Relaxed surfaces of ScPd (Pm-3m)

Miller indices refer to the conventional cell with roughly a = 3.3 Å. A slab's termination, or an adsorbate's site, needn't be the most stable one. Unless it was free, the lattice is the bulk crystal's, which may come from another functional.

A (110) slab (7 Pd and 7 Sc atoms), relaxed in PBEsol:
14
Lattice="3.2663 0 0 0 4.6192 0 0 0 28.7577" pbc="T T F"
Sc 0 0 7.433
Pd 1.633 2.31 7.684
Pd 1.633 0 9.709
Sc 0 2.31 9.786
Sc 0 0 12.059
Pd 1.633 2.31 12.095
Pd 1.633 0 14.379
Sc 0 2.31 14.379
Sc 0 0 16.699
Pd 1.633 2.31 16.663
Pd 1.633 0 19.049
Sc 0 2.31 18.972
Pd 1.633 2.31 21.073
Sc 0 0 21.325

A (211) slab (12 Pd and 12 Sc atoms), relaxed in PBEsol:
24
Lattice="4.6192 0 0 0 5.6574 0 0 0 29.5681" pbc="T T F"
Sc 0 0.117 7.515
Pd 0 2.907 7.739
Sc 2.31 3.736 8.724
Pd 2.31 0.871 8.848
Pd 0 4.817 10.078
Sc 0 1.934 10.151
Sc 2.31 0.014 11.435
Pd 2.31 2.877 11.428
Pd 0 0.934 12.824
Sc 0 3.785 12.785
Sc 2.31 1.886 14.106
Pd 2.31 4.701 14.114
Sc 0 0 15.462
Pd 0 2.842 15.454
Pd 2.31 0.951 16.744
Sc 2.31 3.758 16.783
Sc 0 1.871 18.133
Pd 0 4.666 18.14
Sc 2.31 5.609 19.417
Pd 2.31 2.726 19.49
Pd 0 1.015 20.72
Sc 0 3.807 20.844
Pd 2.31 4.636 21.829
Sc 2.31 1.769 22.053

A (221) slab (28 Pd and 28 Sc atoms), relaxed in PBEsol:
56
Lattice="7.3037 0 0 -2.9215 8.7644 0 0 0 30.1427" pbc="T T F"
Pd 0.89 0.307 7.841
Sc 1.378 2.938 8.105
Sc -0.083 7.232 8.101
Pd 3.549 1.19 8.754
Pd 2.103 5.561 8.763
Sc 2.932 8.275 8.943
Sc 4.417 3.909 8.991
Pd 6.561 2.195 9.687
Pd 5.113 6.565 9.705
Sc -0.028 4.855 10.228
Sc 1.449 0.486 10.279
Pd 2.238 3.186 10.669
Pd 0.739 7.543 10.678
Sc 4.385 1.459 11.239
Sc 2.92 5.843 11.257
Pd 3.573 8.498 11.719
Pd 5.062 4.117 11.752
Sc -0.006 2.433 12.344
Sc -1.465 6.814 12.353
Pd 0.74 5.11 12.913
Pd 2.237 0.748 12.965
Sc 2.924 3.411 13.438
Sc 1.463 7.788 13.439
Pd 5.13 1.704 13.984
Pd 3.668 6.098 13.993
Sc 7.301 0 14.493
Sc -1.461 4.382 14.512
Pd 0.73 2.677 15.066
Pd -0.73 7.062 15.077
Sc 2.924 0.973 15.65
Sc 1.461 5.356 15.63
Pd 3.635 3.64 16.15
Pd 2.173 8.034 16.158
Sc 5.841 1.95 16.704
Sc 4.379 6.328 16.704
Pd 0.684 0.226 17.177
Pd -0.74 4.628 17.23
Sc 1.465 2.924 17.79
Sc 0.006 7.306 17.798
Pd 3.731 1.241 18.424
Pd 2.242 5.621 18.391
Sc 4.384 3.895 18.886
Sc 2.919 8.279 18.904
Pd 6.564 2.195 19.465
Pd 5.065 6.552 19.474
Sc 1.472 0.488 19.864
Sc 0.028 4.883 19.915
Pd 2.19 3.173 20.437
Pd 0.742 7.543 20.456
Sc 4.371 1.463 21.199
Sc 2.887 5.829 21.152
Pd 5.201 4.177 21.379
Pd 3.755 8.549 21.388
Sc 0.083 2.506 22.042
Sc -1.378 6.8 22.038
Pd 2.032 0.667 22.301

A (111) slab (16 Pd and 16 Sc atoms), relaxed in PBEsol:
32
Lattice="4.6192 0 0 0 8.0008 0 0 0 29.9864" pbc="T T F"
Pd 0 0.003 7.872
Sc 0 2.662 8.431
Sc 2.31 6.656 8.374
Pd 2.31 1.357 9.364
Pd 0 5.313 9.426
Sc 2.31 3.998 10.264
Sc 0 7.993 10.346
Pd 0 2.678 11.169
Pd 2.31 6.647 11.153
Sc 2.31 1.338 12.146
Sc 0 5.325 12.166
Pd 2.31 3.992 13.086
Pd 0 0.002 13.152
Sc 2.31 6.665 14.032
Sc 0 2.666 14.055
Pd 2.31 1.329 14.975
Pd 0 5.338 15.011
Sc 2.31 4.001 15.932
Sc 0 0.002 15.954
Pd 2.31 6.666 16.835
Pd 0 2.676 16.9
Sc 2.31 1.343 17.82
Sc 0 5.329 17.84
Pd 0 0.021 18.833
Pd 2.31 3.989 18.818
Sc 2.31 6.675 19.64
Sc 0 2.669 19.722
Pd 2.31 1.354 20.561
Pd 0 5.31 20.622
Sc 0 0.011 21.612
Sc 2.31 4.005 21.555
Pd 2.31 6.664 22.115
